Relaxed surfaces of FePd2 (I4/mmm)

Miller indices refer to the conventional cell with roughly a = 2.7 Å, c = 11.3 Å. A slab's termination, or an adsorbate's site, needn't be the most stable one. Unless it was free, the lattice is the bulk crystal's, which may come from another functional.

A (103) slab (5 Fe and 10 Pd atoms, net moment 19.7 μB), relaxed in r2SCAN:
15
Lattice="2.7446 0 0 -1.3723 6.9783 0 0 0 23.2565" pbc="T T F"
Pd 0 1.506 7.177
Pd 0 5.976 7.184
Fe 1.372 3.72 7.324
Fe 1.372 2.151 9.32
Pd 0 4.408 9.404
Pd 1.372 6.886 9.47
Pd 0 2.731 11.53
Fe 1.372 0.502 11.628
Pd 1.372 5.251 11.727
Pd 0 1.096 13.787
Pd 1.372 3.573 13.853
Fe 0 5.83 13.936
Fe 0 4.262 15.932
Pd 1.372 2.005 16.073
Pd 1.372 6.476 16.079

A (001) slab (3 Fe and 6 Pd atoms, net moment 11.8 μB), relaxed in r2SCAN:
9
Lattice="2.7446 0 0 0 2.7446 0 0 0 29.1153" pbc="T T F"
Pd 0 0 7.176
Fe 1.372 1.372 8.914
Pd 0 0 10.707
Pd 1.372 1.372 12.774
Fe 0 0 14.558
Pd 1.372 1.372 16.341
Pd 0 0 18.408
Fe 1.372 1.372 20.202
Pd 0 0 21.939

A (110) slab (6 Fe and 12 Pd atoms, net moment 23.9 μB), relaxed in r2SCAN:
18
Lattice="3.8814 0 0 -1.9407 5.6346 0 0 0 23.9835" pbc="T T F"
Pd 1.941 1.715 7.125
Pd 0 3.919 7.125
Fe 0 0 7.33
Fe 1.941 0 9.097
Pd 0 1.822 9.07
Pd 1.941 3.813 9.07
Fe 0 0 10.989
Pd 1.941 1.772 11.03
Pd 0 3.863 11.03
Fe 1.941 0 12.994
Pd 0 1.772 12.953
Pd 1.941 3.863 12.953
Fe 0 0 14.887
Pd 1.941 1.822 14.913
Pd 0 3.813 14.913
Fe 1.941 0 16.654
Pd 0 1.715 16.858
Pd 1.941 3.919 16.858

A (213) slab (9 Fe and 18 Pd atoms, net moment 35.8 μB), relaxed in r2SCAN:
27
Lattice="5.9594 0 0 0.632 6.1044 0 0 0 23.6727" pbc="T T F"
Pd 3.68 3.368 7.238
Pd 1.596 5.428 7.222
Fe 5.318 1.369 7.399
Pd 1.086 2.961 8.242
Pd 3.01 0.869 8.297
Fe 5.315 4.971 8.363
Pd 0.448 0.574 9.52
Fe 4.69 2.57 9.469
Pd 3.012 4.629 9.537
Pd 6.373 4.261 10.635
Fe 4.053 0.194 10.671
Pd 2.39 2.224 10.689
Pd 5.742 1.875 11.799
Fe 4.063 3.898 11.836
Pd 2.385 5.921 11.873
Fe 3.442 1.498 13.001
Pd 1.754 3.535 13.038
Pd 5.736 5.572 12.984
Pd 5.115 3.168 14.136
Pd 1.088 1.118 14.153
Fe 3.437 5.226 14.203
Fe 2.812 2.826 15.31
Pd 4.485 0.823 15.376
Pd 1.082 4.835 15.431
Fe 2.177 0.323 16.274
Pd 4.447 4.429 16.435
Pd 0.571 2.368 16.451

A (307) slab (13 Fe and 26 Pd atoms, net moment 51.3 μB), relaxed in r2SCAN with the first 15 atoms held:
39
Lattice="2.7446 0 0 -1.3723 19.4425 0 0 0 24.308" pbc="T T F"
Fe 0 11.154 10.322
Pd 1.372 8.925 10.634
Pd 0 6.449 10.805
Fe 1.372 4.221 11.117
Pd 0 1.993 11.429
Pd 0 18.959 11.6
Fe 1.372 16.73 11.912
Pd 0 14.502 12.224
Pd 1.372 12.026 12.396
Fe 0 9.798 12.708
Pd 1.372 7.569 13.02
Pd 0 5.093 13.191
Fe 1.372 2.865 13.503
Pd 0 0.637 13.815
Pd 0 17.603 13.986
Pd 0 17.161 7.41
Fe 1.372 19.31 7.374
Pd 1.372 14.693 7.671
Fe 0 12.481 8.091
Pd 1.372 10.291 8.226
Pd 0 7.813 8.437
Fe 1.372 5.619 8.804
Pd 0 3.436 9.005
Pd 1.372 0.992 9.177
Fe 1.372 18.119 9.495
Pd 0 15.884 9.844
Pd 1.372 13.404 10.058
Fe 1.372 15.378 14.355
Pd 0 13.131 14.565
Pd 1.372 10.625 14.758
Fe 0 8.374 15.147
Pd 1.372 6.174 15.404
Pd 0 3.703 15.6
Fe 1.372 1.513 15.795
Pd 1.372 18.738 16.176
Pd 0 16.247 16.424
Fe 1.372 14.036 16.548
Pd 0 11.836 16.933
Pd 1.372 9.336 17.092

A (316) slab (14 Fe and 28 Pd atoms, net moment 55.5 μB), relaxed in r2SCAN:
42
Lattice="7.112 0 0 -2.8754 7.5748 0 0 0 24.6019" pbc="T T F"
Pd 2.892 4.372 7.224
Pd 4.132 1.717 7.254
Fe 2.143 6.855 7.415
Pd 1.437 2.177 7.961
Pd -0.333 7.122 7.963
Fe 0.507 4.655 8.129
Pd 7.008 0.08 8.679
Fe 6.069 2.545 8.715
Pd 5.16 5.015 8.688
Fe 4.495 0.501 9.489
Pd 3.599 2.98 9.587
Pd 2.499 5.58 9.567
Pd 0.9 3.437 10.32
Fe -0.035 5.901 10.264
Pd 2.048 0.844 10.381
Pd 6.413 1.378 11.071
Fe 5.522 3.878 11.099
Pd 4.644 6.35 11.149
Pd 1.894 6.902 11.847
Fe 3.971 1.833 11.908
Pd 3.053 4.266 11.975
Pd 0.352 4.768 12.627
Fe -0.566 7.201 12.694
Pd 1.511 2.133 12.755
Pd 6.98 0.082 13.531
Pd 5.873 2.685 13.453
Fe 4.995 5.156 13.503
Pd 4.232 0.616 14.221
Fe 3.44 3.133 14.338
Pd 2.505 5.597 14.282
Pd 0.906 3.454 15.034
Pd -0.194 6.054 15.015
Fe 1.785 0.959 15.113
Pd 6.384 1.38 15.923
Pd 5.357 4.019 15.914
Fe 4.448 6.49 15.887
Fe 2.898 4.379 16.473
Pd 3.738 1.912 16.639
Pd 1.968 6.857 16.641
Fe 1.262 2.18 17.187
Pd -0.727 7.318 17.348
Pd 0.513 4.662 17.378

A (323) slab (14 Fe and 28 Pd atoms, net moment 55.5 μB), relaxed in r2SCAN:
42
Lattice="7.112 0 0 -1.2866 7.9994 0 0 0 24.0163" pbc="T T F"
Pd 4.612 3.762 7.231
Pd 5.333 0.902 7.251
Fe 4.234 6.316 7.443
Pd 0.183 4.149 7.905
Pd -0.48 6.98 7.866
Fe 0.592 1.624 8.034
Pd 3.036 1.998 8.545
Fe 2.613 4.613 8.64
Pd 2.224 7.242 8.594
Pd 5.718 2.43 9.443
Pd 5.158 5.176 9.439
Fe 4.706 7.768 9.441
Pd 1.399 0.391 10.119
Fe 1.091 3.005 10.059
Pd 0.708 5.62 10.134
Pd 4.086 0.77 10.9
Pd 3.53 3.534 10.866
Fe 3.168 6.157 10.875
Pd 5.656 6.704 11.632
Fe 6.538 1.281 11.669
Pd 6.294 3.903 11.681
Pd 1.878 1.917 12.335
Fe 1.633 4.539 12.347
Pd 1.228 7.116 12.384
Pd 4.085 5.051 13.117
Fe 3.717 7.663 13.141
Pd 4.641 2.287 13.15
Pd 0.351 0.201 13.882
Pd -0.34 5.429 13.898
Fe -0.032 2.815 13.957
Pd 3.014 0.645 14.577
Pd 2.453 3.39 14.573
Fe 2.178 6.052 14.575
Fe 5.558 1.207 15.376
Pd 4.661 6.577 15.422
Pd 5.135 3.822 15.471
Fe 0.467 4.196 15.983
Pd 0.876 1.671 16.111
Pd 0.253 6.839 16.15
Fe 2.65 7.504 16.573
Pd 3.559 2.058 16.786
Pd 2.838 4.918 16.765

A (102) slab (18 Fe and 36 Pd atoms, net moment 71.1 μB), relaxed in r2SCAN:
54
Lattice="2.7446 0 0 0 25.0698 0 0 0 25.3834" pbc="T T F"
Fe 0 24.931 7.326
Pd 1.372 22.795 7.543
Pd 1.372 10.388 7.719
Pd 0 7.927 8.017
Pd 0 20.378 7.992
Fe 1.372 5.757 8.498
Fe 1.372 18.196 8.513
Pd 0 3.56 8.677
Pd 0 16.009 8.746
Pd 1.372 1.127 9.032
Pd 1.372 13.566 9.155
Fe 0 23.905 9.536
Fe 0 11.416 9.605
Pd 1.372 9.223 10.149
Pd 1.372 21.71 10.089
Pd 0 19.243 10.443
Pd 0 6.744 10.45
Fe 1.372 4.488 10.706
Fe 1.372 16.988 10.751
Pd 0 2.264 11.201
Pd 0 14.79 11.277
Pd 1.372 24.871 11.565
Pd 1.372 12.315 11.658
Fe 0 22.689 12.106
Fe 0 10.138 12.19
Pd 1.372 7.962 12.59
Pd 1.372 20.497 12.571
Pd 0 5.432 12.793
Pd 0 17.967 12.812
Fe 1.372 3.256 13.193
Fe 1.372 15.775 13.277
Pd 0 1.079 13.725
Pd 0 13.593 13.819
Pd 1.372 23.674 14.106
Pd 1.372 11.13 14.182
Fe 0 21.475 14.633
Fe 0 8.906 14.677
Pd 1.372 6.65 14.933
Pd 1.372 19.221 14.941
Pd 0 4.171 15.235
Pd 0 16.754 15.294
Fe 1.372 1.978 15.779
Fe 1.372 14.559 15.847
Pd 0 24.898 16.228
Pd 0 12.267 16.351
Pd 1.372 22.455 16.637
Pd 1.372 9.834 16.706
Fe 0 7.637 16.885
Fe 0 20.268 16.87
Pd 1.372 5.467 17.366
Pd 1.372 18.085 17.391
Pd 0 3.006 17.665
Pd 0 15.669 17.841
Fe 1.372 13.532 18.057

A (100) slab (8 Fe and 16 Pd atoms, net moment 31.6 μB), relaxed in r2SCAN:
24
Lattice="2.7446 0 0 0 11.2691 0 0 0 23.886" pbc="T T F"
Pd 0 4.051 7.223
Pd 0 7.218 7.223
Fe 0 0 7.407
Pd 1.372 1.881 8.383
Pd 1.372 9.388 8.383
Fe 1.372 5.635 8.689
Fe 0 0 9.822
Pd 0 3.813 9.934
Pd 0 7.456 9.934
Pd 1.372 1.76 11.233
Pd 1.372 9.509 11.233
Fe 1.372 5.635 11.274
Fe 0 0 12.612
Pd 0 3.874 12.653
Pd 0 7.395 12.653
Pd 1.372 1.822 13.952
Pd 1.372 9.447 13.952
Fe 1.372 5.635 14.064
Fe 0 0 15.197
Pd 0 3.753 15.503
Pd 0 7.516 15.503
Fe 1.372 5.635 16.479
Pd 1.372 1.583 16.663
Pd 1.372 9.686 16.663

A (318) slab (14 Fe and 28 Pd atoms, net moment 55.3 μB), relaxed in r2SCAN:
42
Lattice="7.112 0 0 -3.1774 8.0765 0 0 0 24.2787" pbc="T T F"
Pd 3.098 1.229 7.213
Fe 5.473 0.31 7.576
Pd -2.335 7.543 7.619
Pd 0.437 6.658 7.846
Fe 2.891 5.779 8.218
Pd -1.747 4.938 8.291
Pd 0.969 4.078 8.547
Fe 3.424 3.234 8.791
Pd 5.9 2.351 8.95
Pd 1.462 1.542 9.356
Fe 3.953 0.622 9.508
Pd 3.258 7.816 9.821
Pd -1.135 7.018 10.113
Fe 1.326 6.038 10.235
Pd 3.797 5.203 10.522
Pd -0.649 4.402 10.817
Fe 1.799 3.518 11.025
Pd 4.275 2.611 11.203
Pd -0.145 1.824 11.582
Fe 2.322 0.974 11.777
Pd 4.776 0.01 11.936
Pd -2.733 7.322 12.342
Fe -0.278 6.358 12.502
Pd 2.188 5.509 12.697
Pd 4.881 4.722 13.076
Fe 0.244 3.814 13.254
Pd 2.693 2.931 13.461
Pd 5.358 2.13 13.757
Fe 0.718 1.295 14.044
Pd 3.179 0.315 14.165
Pd 2.72 7.593 14.458
Fe -1.909 6.71 14.771
Pd 0.582 5.79 14.922
Pd 3.255 4.982 15.328
Fe -1.381 4.099 15.487
Pd 1.074 3.255 15.732
Pd 3.79 2.394 15.988
Fe 6.265 1.554 16.061
Pd 1.606 0.675 16.433
Fe 3.683 7.022 16.702
Pd 1.201 7.866 16.66
Pd -1.054 6.103 17.066

A (305) slab (13 Fe and 26 Pd atoms, net moment 51.5 μB), relaxed in r2SCAN:
39
Lattice="2.7446 0 0 -1.3723 18.2432 0 0 0 24.9457" pbc="T T F"
Pd 0 3.648 7.287
Fe 0 11.348 7.564
Pd 1.372 1.204 7.728
Pd 1.372 9.238 7.928
Fe 1.372 17.312 8.349
Pd 0 6.871 8.525
Pd 0 15.129 8.671
Fe 1.372 4.767 9.121
Pd 1.372 12.72 9.181
Pd 0 2.624 9.779
Fe 0 10.449 9.835
Pd 1.372 0.179 10.233
Pd 1.372 8.287 10.551
Fe 1.372 16.187 10.638
Pd 0 5.836 11.098
Pd 0 13.998 11.267
Fe 1.372 3.69 11.757
Pd 1.372 11.558 11.785
Pd 0 1.542 12.292
Fe 0 9.409 12.473
Pd 0 17.277 12.654
Pd 1.372 7.261 13.16
Fe 1.372 15.129 13.189
Pd 0 4.821 13.679
Pd 0 12.983 13.847
Fe 1.372 2.632 14.308
Pd 1.372 10.532 14.395
Pd 0 0.397 14.713
Fe 0 8.37 15.11
Pd 0 16.195 15.167
Pd 1.372 6.099 15.764
Fe 1.372 14.051 15.825
Pd 0 3.69 16.275
Pd 0 11.948 16.42
Fe 1.372 1.507 16.597
Pd 1.372 9.58 17.018
Pd 1.372 17.615 17.218
Fe 0 7.471 17.382
Pd 0 15.171 17.659

A (102) slab (9 Fe and 18 Pd atoms, net moment 35.5 μB), relaxed in r2SCAN with the first 9 atoms held:
27
Lattice="2.7446 0 0 0 12.5349 0 0 0 24.9305" pbc="T T F"
Fe 1.372 4.465 10.841
Pd 0 2.261 11.294
Pd 1.372 12.335 11.622
Fe 0 10.131 12.075
Pd 1.372 7.927 12.528
Pd 0 5.467 12.856
Fe 1.372 3.263 13.309
Pd 0 1.059 13.761
Pd 1.372 11.133 14.089
Fe 0 12.421 7.381
Pd 1.372 10.281 7.551
Pd 0 7.842 7.967
Fe 1.372 5.678 8.521
Pd 0 3.519 8.782
Pd 1.372 1.108 9.119
Fe 0 11.358 9.575
Pd 1.372 9.156 10.064
Pd 0 6.697 10.437
Fe 0 8.937 14.6
Pd 1.372 6.706 14.948
Pd 0 4.225 15.306
Fe 1.372 2.006 15.829
Pd 0 12.361 16.225
Pd 1.372 9.915 16.614
Fe 0 7.726 16.873
Pd 1.372 5.561 17.399
Pd 0 3.075 17.713

A (321) slab (14 Fe and 28 Pd atoms, net moment 55.8 μB), relaxed in r2SCAN with the first 16 atoms held:
42
Lattice="5.9594 0 0 2.7995 9.3776 0 0 0 24.6531" pbc="T T F"
Pd 7.705 6.211 10.437
Pd 5.117 7.347 10.678
Fe 2.799 8.574 10.937
Pd 3.642 0.424 11.197
Pd 1.054 1.56 11.437
Fe 4.695 2.787 11.697
Pd 2.378 4.014 11.956
Pd 5.749 5.15 12.197
Fe 3.431 6.377 12.456
Pd 7.073 7.605 12.716
Pd 4.485 8.741 12.956
Fe 5.327 0.59 13.216
Pd 3.01 1.817 13.475
Pd 6.381 2.954 13.716
Fe 4.063 4.181 13.975
Pd 1.746 5.408 14.235
Pd 3.717 1.322 7.45
Fe 5.931 0.063 7.458
Pd 0.988 2.373 7.67
Fe 4.66 3.633 8.086
Pd 2.403 4.852 8.152
Pd 5.709 5.938 8.377
Fe 3.446 7.156 8.69
Pd 7.058 8.321 8.865
Pd 1.779 0.126 9.106
Fe 5.348 1.333 9.467
Pd 2.976 2.618 9.689
Pd 6.397 3.77 9.929
Fe 4.068 4.976 10.16
Pd 5.137 6.536 14.48
Fe 2.799 7.799 14.718
Pd 6.424 8.976 14.974
Pd 1.088 0.769 15.21
Fe 4.663 2.046 15.45
Pd 2.373 3.273 15.84
Pd 5.71 4.366 16.038
Fe 3.459 5.556 16.133
Pd 7.149 6.79 16.521
Pd 4.451 7.905 16.736
Fe 8.151 9.122 16.807
Pd 3.095 1.002 17.182
Pd 6.298 2.04 17.398

A (116) slab (8 Fe and 16 Pd atoms, net moment 31.6 μB), relaxed in r2SCAN:
24
Lattice="3.8814 0 0 0 8.1022 0 0 0 23.8642" pbc="T T F"
Pd 0 5.184 7.213
Pd 0 8.077 7.305
Fe 0 2.549 7.402
Pd 1.941 3.762 8.439
Fe 1.941 1.12 8.552
Pd 1.941 6.599 8.597
Pd 0 2.372 9.871
Fe 0 7.838 9.88
Pd 0 5.216 9.971
Pd 1.941 0.969 11.195
Pd 1.941 3.812 11.338
Fe 1.941 6.435 11.259
Pd 0 7.678 12.526
Fe 0 5.055 12.605
Pd 0 2.419 12.669
Pd 1.941 6.274 13.893
Pd 1.941 1.016 13.994
Fe 1.941 3.652 13.984
Fe 0 2.268 15.313
Pd 0 4.891 15.267
Pd 0 7.728 15.425
Fe 1.941 0.839 16.462
Pd 1.941 3.413 16.56
Pd 1.941 6.306 16.651

A (307) slab (13 Fe and 26 Pd atoms, net moment 51.2 μB), relaxed in r2SCAN:
39
Lattice="2.7446 0 0 -1.3723 19.4425 0 0 0 24.449" pbc="T T F"
Pd 0 6.23 7.132
Fe 1.372 4.097 7.587
Pd 0 1.901 7.702
Pd 0 18.88 8.014
Fe 1.372 16.67 8.433
Pd 0 14.473 8.54
Pd 1.372 12.009 8.79
Fe 0 9.77 9.137
Pd 1.372 7.588 9.176
Pd 0 5.102 9.55
Fe 1.372 2.83 9.761
Pd 0 0.625 10.167
Pd 0 17.605 10.413
Fe 1.372 15.359 10.616
Pd 0 13.165 10.986
Pd 1.372 10.681 11.132
Fe 0 8.445 11.315
Pd 1.372 6.252 11.71
Pd 0 3.718 11.853
Fe 1.372 1.509 12.224
Pd 1.372 18.742 12.596
Pd 0 16.209 12.739
Fe 1.372 14.015 13.134
Pd 0 11.779 13.317
Pd 1.372 9.296 13.463
Fe 0 7.101 13.833
Pd 1.372 4.855 14.036
Pd 0 2.392 14.282
Fe 1.372 0.188 14.688
Pd 1.372 17.359 14.899
Fe 1.372 12.69 15.312
Pd 0 14.872 15.273
Pd 0 10.451 15.659
Pd 1.372 7.987 15.909
Fe 0 5.79 16.016
Pd 1.372 3.58 16.435
Pd 0 1.117 16.746
Fe 0 18.363 16.862
Pd 1.372 16.23 17.317

A (301) slab (12 Fe and 24 Pd atoms, net moment 47.6 μB), relaxed in r2SCAN with the first 14 atoms held:
36
Lattice="2.7446 0 0 -1.3723 16.9593 0 0 0 24.9106" pbc="T T F"
Pd 0 7.171 10.476
Fe 0 11.01 10.787
Pd 0 14.849 11.099
Pd 1.372 1.444 11.388
Fe 1.372 5.283 11.699
Pd 1.372 9.122 12.011
Pd 1.372 12.676 12.299
Fe 1.372 16.515 12.611
Pd 0 3.395 12.923
Pd 0 6.949 13.211
Fe 0 10.788 13.523
Pd 0 14.627 13.835
Pd 1.372 1.222 14.123
Fe 1.372 5.061 14.435
Fe 0 0.024 7.403
Pd 0 3.96 7.477
Pd 0 7.303 7.753
Fe 0 11.212 8.343
Pd 0 15.057 8.307
Pd 1.372 1.779 8.569
Fe 1.372 5.52 8.946
Pd 1.372 9.281 9.185
Pd 1.372 12.97 9.518
Fe 1.372 16.755 9.825
Pd 0 3.643 10.191
Pd 1.372 8.924 14.746
Pd 1.372 12.441 15.034
Fe 1.372 16.255 15.396
Pd 0 3.09 15.737
Pd 0 6.806 16.03
Fe 0 10.586 16.29
Pd 0 14.402 16.573
Pd 1.372 0.898 16.819
Fe 1.372 4.871 16.862
Pd 1.372 8.783 17.459
Pd 1.372 12.202 17.718

A (101) slab (8 Fe and 16 Pd atoms, net moment 31.7 μB), relaxed in r2SCAN:
24
Lattice="2.7446 0 0 0 11.5985 0 0 0 24.9465" pbc="T T F"
Fe 0 11.576 7.406
Pd 1.372 9.516 8
Pd 0 3.86 8.109
Pd 1.372 1.535 8.837
Pd 0 7.207 8.865
Fe 1.372 5.205 9.769
Fe 0 10.97 9.754
Pd 0 3.161 10.749
Pd 1.372 8.878 10.685
Pd 1.372 0.772 11.541
Pd 0 6.527 11.561
Fe 0 10.297 12.399
Fe 1.372 4.503 12.547
Pd 0 2.429 13.405
Pd 1.372 8.273 13.385
Pd 1.372 0.041 14.198
Pd 0 5.922 14.262
Fe 1.372 3.83 15.193
Fe 0 9.595 15.177
Pd 0 1.666 16.11
Pd 1.372 7.593 16.081
Pd 1.372 10.94 16.837
Pd 0 5.284 16.946
Fe 1.372 3.224 17.54

A (314) slab (13 Fe and 26 Pd atoms, net moment 51.6 μB), relaxed in r2SCAN with the first 15 atoms held:
39
Lattice="5.9594 0 0 1.264 8.5865 0 0 0 24.7582" pbc="T T F"
Fe 5.959 7.018 10.458
Pd 3.01 0.434 10.762
Pd 1.054 2.477 10.983
Fe 5.327 4.479 11.287
Pd 3.642 6.482 11.592
Pd 1.686 8.524 11.812
Fe 4.695 1.941 12.117
Pd 3.01 3.943 12.421
Pd 1.054 5.986 12.642
Fe 5.327 7.988 12.946
Pd 2.378 1.405 13.251
Pd 6.381 3.447 13.471
Fe 4.695 5.45 13.776
Pd 3.01 7.452 14.08
Pd 5.749 0.908 14.3
Fe 5.928 0.163 7.421
Pd 4.277 2.074 7.482
Pd 2.253 4.089 7.742
Fe 6.572 6.05 8.189
Pd 4.928 8.025 8.226
Pd 1.749 1.516 8.458
Fe 5.958 3.471 8.801
Pd 4.275 5.47 9.043
Pd 2.389 7.531 9.275
Fe 5.334 0.977 9.611
Pd 3.647 2.985 9.947
Pd 1.707 5.014 10.195
Fe 4.063 2.911 14.643
Pd 2.354 4.902 14.862
Pd 6.38 6.957 15.112
Fe 3.405 0.396 15.478
Pd 1.696 2.375 15.799
Pd 5.739 4.456 16.031
Fe 4.078 6.462 16.227
Pd 2.388 8.424 16.572
Pd 5.091 1.874 16.792
Fe 3.428 3.824 16.864
Pd 1.84 5.85 17.292
Pd 5.728 7.877 17.518

A (215) slab (10 Fe and 20 Pd atoms, net moment 39.5 μB), relaxed in r2SCAN:
30
Lattice="6.137 0 0 -3.0685 6.4159 0 0 0 24.609" pbc="T T F"
Pd 3.084 2.974 7.224
Fe 1.24 1.237 7.695
Pd 2.522 5.753 7.82
Pd 0.577 3.646 8.176
Fe 4.908 1.782 8.584
Pd 0.016 6.326 8.776
Pd -1.822 4.23 9.289
Fe 2.432 2.366 9.595
Pd 0.617 0.475 9.978
Pd 1.848 4.791 10.361
Fe -0.011 2.953 10.68
Pd 4.282 1.082 11.005
Pd -0.604 5.392 11.448
Fe 3.696 3.537 11.786
Pd 1.846 1.678 12.073
Pd 3.064 5.953 12.536
Fe 1.214 4.095 12.823
Pd -0.623 2.239 13.161
Pd 3.696 0.134 13.604
Fe -1.216 4.679 13.929
Pd 3.062 2.84 14.248
Pd 1.224 0.74 14.631
Fe 2.477 5.265 15.014
Pd 0.594 3.401 15.32
Pd 4.894 1.305 15.833
Fe 0.002 5.849 16.025
Pd -1.805 3.985 16.433
Pd 2.388 1.878 16.789
Fe -2.468 6.394 16.914
Pd 1.826 4.658 17.385
